Relaxed surfaces of BeMgSn2As4 (I-42m)

Miller indices refer to the conventional cell with roughly a = 5.8 Å, c = 11.5 Å. A slab's termination, or an adsorbate's site, needn't be the most stable one. Unless it was free, the lattice is the bulk crystal's, which may come from another functional.

A (312) slab (24 As, 6 Be, 6 Mg and 12 Sn atoms), relaxed in r2SCAN+rVV10 with the first 16 atoms held:
48
Lattice="7.0273 0 0 -2.803 15.7724 0 0 0 23.7248" pbc="T T F"
Sn 1.056 1.753 10.692
Be 2.112 5.696 10.692
Sn 3.168 9.639 10.692
Mg 4.224 13.582 10.692
As 0.657 10.363 10.92
As -0.009 6.367 11.108
As 5.572 2.28 11.238
As 1.882 14.51 11.267
Be 4.57 0.658 12.458
Sn 5.626 4.601 12.458
Mg -0.345 8.544 12.458
Sn 0.711 12.487 12.458
As 3.115 5.325 12.686
As 2.449 1.329 12.874
As 4.34 9.472 13.033
As -1.8 13.014 13.004
As 4.772 0.692 7.3
As 5.473 4.783 7.255
Mg 1.916 8.222 7.478
As -0.505 8.867 7.49
Sn 2.607 11.033 7.501
As 0.478 12.448 7.526
Sn 0.403 3.196 7.57
Be 6.834 0.672 7.799
Mg 4.472 2.786 8.808
Sn 5.724 6.831 8.841
Be -0.377 10.692 8.833
Sn 0.862 14.693 8.805
As -1.694 15.389 9.185
As 4.517 11.44 9.32
As 2.159 3.797 9.479
As 3.18 7.267 9.484
Sn 3.365 7.431 14.221
Mg 2.051 3.462 14.32
Be 4.23 11.277 14.291
Sn -1.593 15.344 14.277
As 5.699 0.213 14.409
As 0.846 7.845 14.753
As 2.069 12.076 14.782
As -0.373 4.492 14.945
Sn 0.4 10.221 15.523
Sn 5.167 2.425 15.616
Be -0.752 6.628 15.576
Mg 1.413 14.41 15.781
As 5.03 10.246 16.357
As 4.627 7.779 16.505
As 2.874 2.311 16.717
As -0.614 15.727 16.719

A (323) slab (28 As, 7 Be, 7 Mg and 14 Sn atoms), relaxed in r2SCAN+rVV10 with the first 23 atoms held:
56
Lattice="10.8841 0 0 -4.3142 12.0158 0 0 0 25.5949" pbc="T T F"
As 1.019 8.975 10.799
Be 0.223 6.862 10.952
As -2.945 10.681 11.239
Sn 7.252 8.151 11.326
As 4.686 1.163 11.65
As 4.479 11.784 11.615
Mg 3.396 9.439 11.7
Sn -0.459 10.727 12.074
As 0.796 2.113 12.296
Be 0 0 12.448
As 7.716 3.818 12.735
Sn 7.029 1.288 12.822
As 4.256 4.921 13.112
As 0.148 6.317 13.147
Mg 3.173 2.577 13.197
Sn -0.682 3.865 13.571
As 7.143 7.266 13.793
Be 6.347 5.153 13.945
As 3.179 8.972 14.232
Sn 2.492 6.442 14.319
As -0.282 10.075 14.608
As 6.495 11.47 14.643
Mg -1.364 7.73 14.693
As -1.688 8.118 7.915
As 1.452 11.98 7.89
As 4.906 9.53 8.19
As 9.227 2.377 8.347
Mg -3.437 10.073 8.371
Sn 0.248 9.769 8.503
Sn 3.966 11.957 9.053
As 1.991 0.316 9.172
Be 4.237 0.891 9.252
As 1.369 5.317 9.443
Sn 0.541 2.687 9.778
As 5.094 2.923 9.763
As -1.866 6.727 9.951
Mg 7.822 3.85 10.065
As 4.887 7.982 10.146
Sn 3.735 5.198 10.52
Be 1.825 10.518 14.996
Sn 5.661 9.062 15.09
As 6.756 0.572 15.347
As 2.929 2.108 15.735
Mg 9.216 1.002 15.846
As -0.615 3.316 16.142
As 6.256 4.617 16.122
Sn -2.112 11.517 16.184
Be 1.537 3.683 16.374
As 2.261 5.773 16.851
Sn 5.309 2.225 16.982
Mg 4.799 6.415 17.195
As -1.508 7.203 17.308
Sn 0.93 8.127 17.256
Be 7.607 8.351 17.525
Sn 8.484 4.674 17.622
As 5.576 8.84 17.686

A (321) slab (56 As, 14 Be, 14 Mg and 28 Sn atoms), relaxed in r2SCAN+rVV10 with the first 42 atoms held:
112
Lattice="7.0273 0 0 3.5335 34.5272 0 0 0 25.6185" pbc="T T F"
Mg 2.112 7.506 10.795
Mg 3.879 24.769 10.795
As 6.797 8.565 11.057
As 8.564 25.828 11.057
Sn 3.514 0.5 11.198
Sn 5.28 17.764 11.198
As 1.003 1.169 11.557
Be 6.682 10.758 11.601
As 2.769 18.432 11.557
Be 8.449 28.022 11.601
As 4.561 11.524 11.791
As 6.328 28.788 11.791
Sn 1.056 3.753 12.005
As 5.572 4.512 12
Sn 2.823 21.016 12.005
As 7.339 21.775 12
Mg 4.224 14.011 12.408
Mg 5.991 31.275 12.408
As 1.882 15.07 12.671
As 3.649 32.334 12.671
Sn 5.626 7.005 12.812
Sn 7.393 24.269 12.812
Be 0 0 13.215
As 3.115 7.674 13.17
Be 1.767 17.264 13.215
As 4.882 24.938 13.17
As 4.906 0.766 13.405
As 6.673 18.03 13.405
Sn 3.168 10.258 13.618
As 7.685 11.017 13.614
Sn 4.935 27.522 13.618
As 9.451 28.28 13.614
Mg 4.57 3.253 14.022
Mg 6.337 20.516 14.022
As 2.228 4.312 14.284
As 3.994 21.575 14.284
Sn 7.738 13.511 14.425
Sn 9.505 30.774 14.425
Be 2.112 6.505 14.828
As 5.227 14.179 14.784
Be 3.879 23.769 14.828
As 6.994 31.443 14.784
As 0.95 2.139 7.045
As 4.214 12.787 7.52
As 6.016 30.059 7.519
Sn 3.157 0.788 7.562
Mg 6.725 13.331 7.926
Mg 8.534 30.544 7.907
As 5.431 5.348 8.097
As 7.053 22.616 8.109
As 1.647 15.438 8.331
As 3.411 32.7 8.312
Sn 0.739 4.25 8.402
As 3.062 8.82 8.606
Sn 9.12 21.048 8.577
As 4.822 26.099 8.618
Be 5.453 31.848 8.628
Be 3.686 14.573 8.674
Mg 6.922 0.7 9.129
Sn 5.248 7.712 9.167
Sn 7.008 24.951 9.158
Mg 8.511 17.896 9.288
As 6.324 19.294 9.317
As 4.665 2.015 9.405
Sn 3.304 11.336 9.487
Sn 5.094 28.589 9.479
As 7.722 11.871 9.881
As 9.515 29.146 9.904
Be 4.557 4.201 9.951
Be 6.212 21.451 9.977
As 4.036 22.239 10.06
As 2.448 5.021 10.168
As 5.116 15.277 10.328
As 6.882 32.549 10.311
Sn 7.666 14.466 10.513
Sn 9.443 31.739 10.496
As 7.032 7.44 15.099
As 8.787 24.596 15.088
As 1.052 0.239 15.24
Sn 5.329 16.782 15.332
As 2.789 17.463 15.271
Sn 7.108 34.036 15.335
As 6.302 28.178 15.724
Mg 6.71 10.066 15.83
Mg 8.719 27.093 15.838
Sn 1.273 2.714 16.042
As 4.216 10.758 15.98
Be 3.907 12.916 15.977
Sn 3.046 19.968 16.046
Sn 5.393 5.833 16.347
As 5.814 3.331 16.37
As 7.58 20.56 16.385
Sn 7.154 23.055 16.398
Be 5.919 30.313 16.467
As 1.963 13.655 16.727
As 3.727 31.171 16.726
As 2.979 6.075 17.116
Mg 8.309 16.264 17.067
As 4.742 23.335 17.138
Mg 10.091 33.722 17.058
Be 4.248 2.301 17.453
Be 6.022 19.531 17.472
Sn 2.368 9.73 17.625
As 4.265 0.094 17.757
As 7.835 11.765 17.796
As 6.056 17.324 17.755
As 2.63 3.746 18.014
As 4.402 21.003 18.035
Sn 9.004 29.635 17.963
Sn 5.444 27.824 18.154
As 2.837 27.3 18.339
As 6.596 30.306 18.631

A (114) slab (40 As, 10 Be, 10 Mg and 20 Sn atoms), relaxed in r2SCAN+rVV10 with the first 32 atoms held:
80
Lattice="8.3115 0 0 0 20.119 0 0 0 26.0253" pbc="T T F"
Sn 2.078 9.698 11.699
Sn 6.234 9.698 11.699
Sn 2.078 19.757 11.699
Sn 6.234 19.757 11.699
As 2.265 2.251 11.842
As 6.047 2.251 11.842
As 1.891 12.31 11.842
As 6.421 12.31 11.842
As 0 5.523 12.621
As 4.156 15.582 12.621
As 4.156 5.214 12.832
As 0 15.273 12.832
Mg 0 2.951 12.869
Be 4.156 2.951 12.869
Be 0 13.011 12.869
Mg 4.156 13.011 12.869
Sn 2.078 6.264 14.04
Sn 6.234 6.264 14.04
Sn 2.078 16.323 14.04
Sn 6.234 16.323 14.04
As 2.265 8.876 14.183
As 6.047 8.876 14.183
As 1.891 18.936 14.183
As 6.421 18.936 14.183
As 4.156 2.089 14.962
As 0 12.149 14.962
As 0 1.78 15.173
Mg 0 9.577 15.211
Be 4.156 9.577 15.211
As 4.156 11.84 15.173
Be 0 19.636 15.211
Mg 4.156 19.636 15.211
As 2.08 7.532 7.606
As 6.232 7.532 7.606
As 4.156 2.672 7.846
As 0 12.001 7.762
As 0 2.494 7.981
Mg 0 9.282 7.996
Be 4.156 8.036 8.05
As 4.156 11.335 8.468
Be 0 0.707 9.105
Sn 2.101 3.496 9.29
Sn 6.211 3.496 9.29
Sn 1.999 12.828 9.278
Sn 6.312 12.828 9.278
As 2.292 15.421 9.379
As 6.019 15.421 9.379
As 1.896 6.166 9.594
As 6.415 6.166 9.594
Mg 4.156 1.141 9.873
As 4.156 9.391 10.018
As 0 19.003 10.206
Mg 0 16.176 10.266
As 4.156 18.71 10.348
Be 4.156 16.059 10.391
As 0 8.726 10.524
Be 0 6.546 10.653
Mg 4.156 6.582 10.68
Sn 2.123 2.783 16.429
Sn 6.188 2.783 16.429
Sn 2.055 12.63 16.523
Sn 6.257 12.63 16.523
As 1.907 5.46 16.561
As 6.405 5.46 16.561
As 2.217 15.321 16.565
As 6.094 15.321 16.565
Be 0 6.51 17.034
Be 4.156 16.249 17.03
Mg 0 16.463 17.209
Mg 4.156 6.522 17.267
As 4.156 9.039 17.427
As 0 19.012 17.395
As 4.156 18.379 17.493
As 0 8.645 17.652
Sn 2.024 10.207 18.57
Sn 6.287 10.207 18.57
As 2.923 2.062 18.851
As 5.388 2.062 18.851
Sn 2.181 19.517 18.871
Sn 6.13 19.517 18.871

A (211) slab (16 As, 4 Be, 4 Mg and 8 Sn atoms), relaxed in r2SCAN+rVV10 with the first 13 atoms held:
32
Lattice="7.0273 0 0 -0.3454 10.8786 0 0 0 24.2229" pbc="T T F"
As 5.572 2.911 10.174
Mg 6.682 9.291 10.36
As 4.34 10.299 10.777
Sn 5.626 5.4 11.001
As 3.115 6.151 11.109
Be 4.57 1.509 11.641
As 2.449 2.239 11.942
Sn 3.168 8.497 12.281
As 0.657 9.105 12.735
Mg 2.112 4.607 12.921
As 6.797 5.615 13.338
Sn 1.056 0.716 13.561
As 5.572 1.467 13.669
As 2.914 7.647 7.387
Sn 5.084 6.255 7.651
As 1.875 4.116 7.904
Mg 4.292 3.491 8.043
As 0.909 0.083 8.404
Sn 2.756 9.782 8.788
Be 2.045 6.104 9.012
As -0.066 6.959 9.349
Sn 1.117 2.39 9.679
Be 6.673 7.614 14.271
As 4.538 8.539 14.612
Sn 5.82 3.792 14.836
Mg 4.059 0.114 15.301
As 3.331 4.326 15.276
Sn 2.873 6.793 15.61
As 1.742 0.894 16.065
Be 1.761 3.114 16.147
As 0.474 6.906 16.443
As 0.151 4.469 16.954

A (323) slab (28 As, 7 Be, 7 Mg and 14 Sn atoms), relaxed in r2SCAN+rVV10 with the first 22 atoms held:
56
Lattice="10.8841 0 0 -4.3142 12.0158 0 0 0 24.5096" pbc="T T F"
Sn 2.492 6.442 10.241
As -0.282 10.075 10.53
Mg -1.364 7.73 10.615
As 6.495 11.47 10.565
Sn 5.665 9.018 10.989
As 6.92 0.404 11.211
Be 1.81 10.307 11.363
As 2.956 2.109 11.65
Sn -2.046 11.595 11.737
As -0.505 3.212 12.027
Mg 9.297 0.868 12.111
As 6.272 4.608 12.061
Sn 5.442 2.156 12.486
As 2.383 5.557 12.708
Be 1.587 3.444 12.86
As -1.581 7.262 13.147
Sn 8.616 4.733 13.234
As 5.842 8.366 13.523
Mg 4.76 6.021 13.608
As 1.735 9.761 13.558
Sn 0.905 7.309 13.982
As -2.154 10.71 14.204
As -2.697 10.852 6.881
As 9.303 0.841 7.205
As 4.98 1.172 7.333
Sn 6.631 8.915 7.644
As 0.334 2.181 7.921
Sn -0.557 11.166 8.233
Mg 4.32 10.516 8.275
Be -4.028 11.946 8.429
As 7.695 4.093 8.476
Sn 7.159 1.583 8.821
Mg 3.171 2.467 8.944
As 0.215 6.387 8.97
As 4.21 4.854 9.154
Sn -0.786 4.036 9.521
As 7.154 7.318 9.659
Be 6.303 5.181 9.842
As 3.156 9.04 10.068
Be -3.011 8.615 14.369
As 9.15 0.394 14.669
Sn 4.106 9.879 14.742
Mg 0.229 11.27 14.897
As 5.616 1.566 15.054
As 1.612 2.73 15.061
Be 7.756 1.931 15.355
Sn 0.697 0.341 15.746
As 8.642 3.951 15.807
Mg 0.304 4.702 16.128
As 4.399 5.241 16.111
Sn 6.854 5.789 16.383
Sn 3.775 2.717 16.634
As 1.131 7.098 16.557
Be 3.362 7.094 16.598
As 7.122 8.307 16.663
As 4.709 8.832 17.075

A (323) slab (28 As, 7 Be, 7 Mg and 14 Sn atoms), relaxed in r2SCAN+rVV10 with the first 22 atoms held:
56
Lattice="10.8841 0 0 -4.3142 12.0158 0 0 0 24.5096" pbc="T T F"
Sn 2.492 6.442 10.241
As -0.282 10.075 10.53
Mg -1.364 7.73 10.615
As 6.495 11.47 10.565
Sn 5.665 9.018 10.989
As 6.92 0.404 11.211
Be 1.81 10.307 11.363
As 2.956 2.109 11.65
Sn -2.046 11.595 11.737
As -0.505 3.212 12.027
Mg 9.297 0.868 12.111
As 6.272 4.608 12.061
Sn 5.442 2.156 12.486
As 2.383 5.557 12.708
Be 1.587 3.444 12.86
As -1.581 7.262 13.147
Sn 8.616 4.733 13.234
As 5.842 8.366 13.523
Mg 4.76 6.021 13.608
As 1.735 9.761 13.558
Sn 0.905 7.309 13.982
As -2.154 10.71 14.204
As -2.728 10.828 6.875
As 9.151 0.742 7.225
As 4.952 1.218 7.362
Sn 6.647 8.848 7.6
As 0.208 2.076 7.821
Mg 4.267 10.345 8.143
Sn -0.621 11.24 8.258
Be -4.094 11.891 8.41
As 7.665 4.112 8.499
Sn 7.14 1.602 8.831
As 4.237 5.126 8.886
As 0.2 6.362 8.982
Mg 3.491 2.695 9.094
Sn -0.794 3.989 9.481
As 7.166 7.335 9.683
Be 6.252 5.221 9.834
As 3.146 9.042 10.087
Be -3.045 8.582 14.419
As 9.023 0.361 14.721
Sn 4.08 9.775 14.773
Mg 0.262 11.27 14.93
As 5.603 1.581 15.07
As 1.646 2.949 15.137
Sn 0.645 0.596 15.151
Be 7.715 2.013 15.394
As 8.616 3.999 15.84
Mg 0.224 4.856 16.227
As 4.355 5.257 16.156
Sn 6.803 5.8 16.426
As 1.077 7.238 16.586
Sn 3.83 2.708 16.747
Be 3.305 7.097 16.658
As 7.109 8.309 16.718
As 4.69 8.828 17.124

A (215) slab (24 As, 6 Be, 6 Mg and 12 Sn atoms), relaxed in r2SCAN+rVV10 with the first 19 atoms held:
48
Lattice="10.8841 0 0 -2.9504 10.4766 0 0 0 24.42" pbc="T T F"
As -1.512 6.692 10.272
Sn 7.029 7.865 10.394
As 0.505 3.665 10.593
Be 9.297 4.498 10.823
As 3.168 0.296 11.207
As 2.377 7.341 11.22
Sn 0.682 1.132 11.252
Mg 0 8.242 11.681
As 4.612 3.703 11.988
Sn 2.269 4.876 12.11
As 6.628 0.676 12.31
Be 4.537 1.509 12.539
As 8.501 4.352 12.936
As 6.341 7.784 12.924
Sn 3.855 8.62 12.969
Mg 6.124 5.253 13.398
As -0.148 0.714 13.705
Sn 8.392 1.887 13.827
As -1.082 8.163 14.026
As -0.541 9.642 6.971
As 2.036 6.396 7.422
As 4.168 2.875 7.652
Sn -0.137 7.357 8.18
Be -2.183 10.008 8.201
Mg 2.047 4.07 8.508
Sn 3.987 0.508 8.694
As 5.387 6.726 8.671
As 3.23 9.636 8.929
Be 3.247 7.42 9.111
As 7.997 3.452 9.376
Sn 5.535 4.211 9.493
As 7.109 10.356 9.519
Mg 7.672 0.997 9.828
Be 7.71 8.945 14.326
As 3.94 1.251 14.743
Mg 1.629 2.293 14.732
As 1.561 4.873 14.718
Sn -0.963 5.615 14.683
Be 3.129 6.269 15.472
As 3.047 8.453 15.482
As 4.92 5.069 15.787
Sn 0.506 9.355 15.9
As 7.784 2.295 16.384
Mg 5.095 9.853 16.402
Sn 6.943 6.356 16.609
As 7.441 8.85 16.652
Sn 5.072 2.562 16.785
As 8.852 4.519 16.987

A (312) slab (48 As, 12 Be, 12 Mg and 24 Sn atoms), relaxed in r2SCAN+rVV10 with the first 38 atoms held:
96
Lattice="14.0546 0 0 -2.803 15.7724 0 0 0 24.9442" pbc="T T F"
As 4.561 11.405 10.561
As 11.588 11.405 10.561
As 2.228 3.775 10.72
As 9.255 3.775 10.72
As 3.115 7.318 10.692
As 10.142 7.318 10.692
Sn 1.056 1.753 11.911
Sn 8.083 1.753 11.911
Be 2.112 5.696 11.911
Be 9.139 5.696 11.911
Sn 3.168 9.639 11.911
Sn 10.196 9.639 11.911
Mg 4.224 13.582 11.911
Mg 11.252 13.582 11.911
As 0.657 10.363 12.14
As 7.685 10.363 12.14
As -0.009 6.367 12.327
As 7.019 6.367 12.327
As 5.572 2.28 12.458
As 12.6 2.28 12.458
As 1.882 14.51 12.486
As 8.91 14.51 12.486
Be 4.57 0.658 13.677
Be 11.597 0.658 13.677
Sn 5.626 4.601 13.677
Sn 12.653 4.601 13.677
Mg -0.345 8.544 13.677
Mg 6.682 8.544 13.677
Sn 0.711 12.487 13.677
Sn 7.738 12.487 13.677
As 3.115 5.325 13.906
As 10.142 5.325 13.906
As 2.449 1.329 14.093
As 9.476 1.329 14.093
As -1.8 13.014 14.224
As 5.227 13.014 14.224
As 4.34 9.472 14.252
As 11.367 9.472 14.252
As 13.79 1.233 7.34
As -1.544 13.397 7.41
As 4.752 0.714 8.397
As 5.505 4.819 8.483
As 12.457 4.828 8.468
As 6.39 8.954 8.629
Sn 2.74 11.065 8.62
As 7.702 12.407 8.624
Sn 10.354 12.49 8.617
Be -2.285 15.307 8.553
Mg 1.796 8.255 8.735
As -0.614 8.913 8.677
Sn 7.488 3.268 8.803
Sn 0.451 3.385 8.764
Mg 8.704 8.142 8.811
Be 6.813 0.783 8.917
As 0.355 12.524 8.933
As 12.566 0.451 9.373
Mg 4.54 2.768 9.99
Sn 7.73 14.647 10.027
Mg 11.602 2.847 10.1
Sn 5.687 6.882 10.075
Sn 12.708 6.873 10.095
Be -0.395 10.678 10.116
Be 6.794 10.69 10.053
Sn 0.976 14.822 10.085
As 5.202 15.416 10.34
As -1.487 15.355 10.567
Mg 8.96 3.526 15.353
Mg 2.027 3.468 15.535
Sn 3.363 7.431 15.462
Sn 10.247 7.464 15.454
Be 4.295 11.26 15.51
Be 11.168 11.327 15.476
Sn -1.704 15.384 15.494
As 5.848 0.167 15.638
As 12.625 0.445 15.747
Sn 5.624 15.224 15.661
As 9.008 11.975 15.941
As 2.086 12.066 15.949
As 0.85 7.897 15.951
As 7.791 8.005 15.964
As -0.365 4.518 16.141
As 6.65 4.483 16.167
Sn 11.735 2.78 16.528
Mg 8.288 14.337 16.565
Be -0.763 6.665 16.695
Sn 0.352 10.265 16.712
Sn 5.17 2.374 16.774
Be 6.319 6.654 16.758
Mg 1.412 14.408 16.899
As 5.096 10.219 17.418
As 12 10.241 17.548
Sn 7.791 10.133 17.588
As 4.635 7.752 17.696
As 11.644 7.771 17.67
As 2.889 2.297 17.893
As -0.599 15.716 17.885

A (211) slab (16 As, 4 Be, 4 Mg and 8 Sn atoms), relaxed in r2SCAN+rVV10 with the first 13 atoms held:
32
Lattice="7.0273 0 0 -0.3454 10.8786 0 0 0 24.1077" pbc="T T F"
As 2.228 4.105 10.323
Sn 3.168 10.085 10.547
As 0.657 10.836 10.655
Be 2.112 6.194 11.187
As -0.009 6.924 11.488
Sn 1.056 2.303 11.827
As 5.572 2.911 12.281
Mg 6.682 9.291 12.467
As 4.34 10.299 12.884
Sn 5.626 5.4 13.107
As 3.115 6.151 13.215
Be 4.57 1.509 13.747
As 2.449 2.239 14.049
As 6.505 8.548 7.393
Mg 1.922 9.197 7.9
As 5.309 4.609 7.991
Be 5.593 10.352 8.18
As 4.011 0.406 8.34
As 0.623 0.832 8.404
Sn 0.373 3.433 8.676
Sn 5.621 6.963 9.217
Mg 4.401 2.702 9.7
As 3.067 7.558 9.657
Sn 3.229 8.519 14.396
Mg 1.732 4.631 14.811
As 0.767 9.141 14.804
As 6.413 5.483 15.615
As 5.727 0.826 15.702
Be 6.277 7.877 15.756
Sn 1.418 0.637 16.065
Sn 4.509 3.195 16.262
As 4.649 9.302 16.504

A (110) slab (12 As, 3 Be, 3 Mg and 6 Sn atoms), relaxed in r2SCAN+rVV10 with the first 8 atoms held:
24
Lattice="7.0273 0 0 -2.1122 6.7024 0 0 0 24.8964" pbc="T T F"
Mg 0 0 11.316
As 0.337 2.562 11.316
Be 2.458 3.351 11.316
As 2.573 5.611 11.316
As 3.46 2.616 13.207
Sn 3.514 0 13.394
Sn -1.056 3.351 13.394
As -1.109 5.967 13.581
As -0.034 2.319 7.035
As 2.693 6.038 7.035
Mg 2.194 3.544 7.411
Be 6.71 0.233 7.637
As -1.074 5.941 9.069
Sn -1.039 3.324 9.156
Sn 1.432 6.695 9.156
As 3.481 2.601 9.45
As 0.151 2.25 15.49
Mg 2.526 3.301 15.538
As 2.815 5.882 15.49
Be -2.084 6.682 15.508
Sn 3.309 0.185 17.223
Sn 5.733 3.491 17.223
As -1.239 6.062 17.619
As 3.428 2.64 17.994

A (111) slab (24 As, 6 Be, 6 Mg and 12 Sn atoms), relaxed in r2SCAN+rVV10 with the first 19 atoms held:
48
Lattice="8.3115 0 0 -4.1557 12.0715 0 0 0 25.7727" pbc="T T F"
Be 0 6.751 10.809
Mg 4.156 6.751 10.809
As 4.156 1.947 11.062
As 0 1.818 11.413
Sn 2.078 3.376 11.785
Sn 6.234 3.376 11.785
As -2.265 10.904 12.332
As 2.265 10.904 12.332
Be 0 0 12.76
Mg 4.156 0 12.76
As 0 7.268 13.013
As 4.156 7.139 13.364
Sn -2.078 8.696 13.736
Sn 2.078 8.696 13.736
As 2.265 4.153 14.283
As 6.047 4.153 14.283
Mg 0 5.32 14.711
Be 4.156 5.32 14.711
As 0 0.517 14.963
As 0 3.403 6.919
As 4.156 3.101 7.251
Sn 2.04 4.224 8.244
Sn 6.272 4.224 8.244
As 2.281 0.231 8.672
As 6.031 0.231 8.672
Mg 0 1.328 8.729
Be 4.156 1.342 8.876
As 4.156 8.653 8.984
As 0 8.443 9.276
Sn -2.069 9.973 9.847
Sn 2.069 9.973 9.847
As -1.889 5.591 10.407
As 1.889 5.591 10.407
As 4.156 0.399 15.31
Sn 2.062 1.941 15.769
Sn 6.25 1.941 15.769
Be 0 10.462 16.214
As -1.908 9.359 16.316
As 1.908 9.359 16.316
Mg 4.156 10.593 16.515
As 4.156 5.75 16.966
As 0 5.592 17.334
Sn -2.067 7.135 17.78
Sn 2.067 7.135 17.78
Be 0 3.471 18.061
Mg 4.156 3.438 18.189
As 1.844 2.297 18.293
As 6.467 2.297 18.293

A (101) slab (12 As, 3 Be, 3 Mg and 6 Sn atoms), relaxed in r2SCAN+rVV10 with the first 10 atoms held:
24
Lattice="5.8771 0 0 -2.9385 6.3834 0 0 0 29.5171" pbc="T T F"
As 4.276 0.484 11.922
Sn 2.939 4.841 12.377
As 1.602 2.692 13.067
Be 2.939 0.972 13.682
As -1.337 5.637 14.296
Sn 0 3.488 14.986
As 4.276 1.461 15.441
Mg 2.939 6.003 16.29
As 1.337 4.162 17.14
Sn 2.939 2.135 17.595
Sn -0.687 1.628 7.606
As 1.45 5.462 7.744
As 1.617 1.944 8.889
Be 2.575 3.961 8.872
Sn -0.025 6.203 9.744
As -1.592 4.148 10.236
Mg 0.064 2.283 11.025
As -1.342 6.348 18.182
Be -0.006 4.702 18.898
As -1.313 2.952 19.598
Sn 0.117 0.679 20.233
As 1.008 5.427 20.823
Mg 2.5 3.019 21.241
As 2.183 0.443 22.025

A (116) slab (28 As, 7 Be, 7 Mg and 14 Sn atoms), relaxed in r2SCAN+rVV10 with the first 24 atoms held:
56
Lattice="8.3115 0 0 0 13.6947 0 0 0 25.2255" pbc="T T F"
Be 0 6.128 10.599
Mg 4.156 6.128 10.599
Sn 2.078 12.976 10.599
Sn 6.234 12.976 10.599
As 4.156 8.705 10.794
As 0 8.364 10.949
As 2.265 1.83 11.187
As 6.047 1.83 11.187
Mg 0 2.345 12.319
Be 4.156 2.345 12.319
Sn 2.078 9.192 12.319
Sn 6.234 9.192 12.319
As 0 4.921 12.514
As 4.156 4.581 12.668
As 1.891 11.742 12.907
As 6.421 11.742 12.907
Sn 2.078 5.409 14.039
Sn 6.234 5.409 14.039
Be 0 12.256 14.039
Mg 4.156 12.256 14.039
As 4.156 1.138 14.233
As 0 0.798 14.388
As 2.265 7.959 14.626
As 6.047 7.959 14.626
Sn 1.779 6.724 6.957
As 4.175 2.878 7.213
As 0.034 2.549 7.288
As 5.984 9.386 7.357
Sn 7.154 7.159 7.487
Mg 4.159 0.455 7.829
As 2.221 9.094 8.039
Be 0.008 0.652 8.121
Be 4.243 9.613 8.749
Mg 8.19 9.852 8.711
Sn 6.254 3.126 8.863
Sn 2.112 3.159 8.889
As 8.31 12.464 9.043
As 4.157 12.016 9.176
As 1.886 5.687 9.448
As 6.407 5.635 9.509
Sn 2.135 1.46 15.789
Sn 6.21 1.704 15.751
Be 4.108 8.406 15.774
Mg 8.308 8.532 15.879
As 0.146 11.157 16.031
As 4 10.623 16.161
As 2.063 3.996 16.284
As 6.544 4.284 16.44
Sn 6.104 11.849 16.825
Be 0.296 5.008 17.011
Mg 4.201 5.041 17.278
As 3.232 7.344 17.674
As 0.854 6.985 17.766
As 5.434 0.413 17.994
Sn 2.145 11.456 17.954
As 2.986 0.436 18.081

A (321) slab (28 As, 7 Be, 7 Mg and 14 Sn atoms), relaxed in r2SCAN+rVV10 with the first 21 atoms held:
56
Lattice="7.0273 0 0 1.7668 17.2636 0 0 0 25.2105" pbc="T T F"
As 4.685 0.059 10.649
Sn 3.168 9.258 10.79
As 7.685 9.926 11.149
Be 4.57 2.252 11.194
As 2.449 3.018 11.384
Sn 7.738 12.51 11.597
As 5.227 13.269 11.592
Mg 2.112 5.505 12
As 6.797 6.564 12.263
Sn 5.28 15.763 12.404
Be 6.682 8.758 12.807
As 2.769 16.432 12.762
As 4.561 9.524 12.997
Sn 1.056 1.752 13.21
As 5.572 2.511 13.206
Mg 4.224 12.01 13.614
As 1.882 13.069 13.876
Sn 5.626 5.005 14.017
As 3.115 5.673 14.376
Be 1.767 15.263 14.42
As 6.673 16.029 14.61
As 2.124 4.298 7.118
Mg 4.642 4.801 7.51
As 4.944 14.107 7.699
As 6.576 6.926 7.927
Sn 6.995 12.511 8.149
As 0.971 0.343 8.153
Be 1.593 6.072 8.276
Sn 4.901 16.442 8.748
Mg 6.409 9.382 8.876
As 4.22 10.775 8.904
Sn 1.212 2.819 9.07
As 5.63 3.37 9.49
Be 4.114 12.929 9.566
As 1.926 13.689 9.631
As 3.01 6.774 9.933
Sn 5.554 5.956 10.103
Mg 1.765 16.225 10.26
As 7.74 9.012 14.838
Sn 3.237 8.276 14.936
As 2.446 2.408 15.305
Mg 4.851 1.268 15.401
Sn 7.953 11.497 15.642
As 5.447 12.052 15.991
Sn 5.024 14.545 15.971
Be 2.045 4.548 16.06
As 6.874 5.404 16.32
Mg 6.208 7.967 16.65
As 2.62 14.86 16.728
Be 3.866 11.057 17.086
As 3.908 8.843 17.374
Sn 5.123 3.854 17.534
As 2.26 12.542 17.641
Sn 1.556 2.075 17.717
As 5.986 1.515 17.902
As 2.724 4.539 18.224

A (213) slab (20 As, 5 Be, 5 Mg and 10 Sn atoms), relaxed in r2SCAN+rVV10 with the first 16 atoms held:
40
Lattice="7.0273 0 0 2.4576 12.9097 0 0 0 24.7913" pbc="T T F"
Sn 3.514 10.033 10.619
As 3.567 1.508 11.036
Mg 7.027 12.04 11.159
As 6.691 3.348 11.475
Sn 1.056 1.137 11.698
As 3.567 5.16 12.018
Be 4.57 3.143 12.237
As 6.912 7.44 12.262
Sn 1.056 5.15 12.777
As 3.567 9.535 13.194
Mg 4.57 7.157 13.316
As 6.691 11.375 13.633
Sn 8.083 9.163 13.856
As 1.109 0.277 14.176
As 4.454 2.557 14.42
Be 4.57 11.17 14.395
As 2.207 0.355 7.033
As 2.557 4.481 7.747
Sn 6.6 11.575 7.696
As 6.049 1.999 7.97
Be 0.382 0.338 8.254
Sn 3.475 2.153 8.447
Mg 7.243 4.109 8.849
As 2.162 8.374 9.127
As 6.08 6.361 9.338
Sn 3.486 6.135 9.533
As 5.981 10.062 9.771
Be 7.156 8.147 10.092
As 2.345 12.312 10.17
Sn 5.51 0.235 15
Mg 2.058 2.427 15.185
As 0.973 4.725 15.405
As 4.326 6.43 15.852
Be 2.129 6.476 16.053
Sn 5.577 4.06 16.42
As 8.253 8.444 16.463
As 4.907 10.958 16.696
Sn 5.65 8.442 16.845
Mg 2.108 10.832 17.098
As 6.927 12.344 17.4
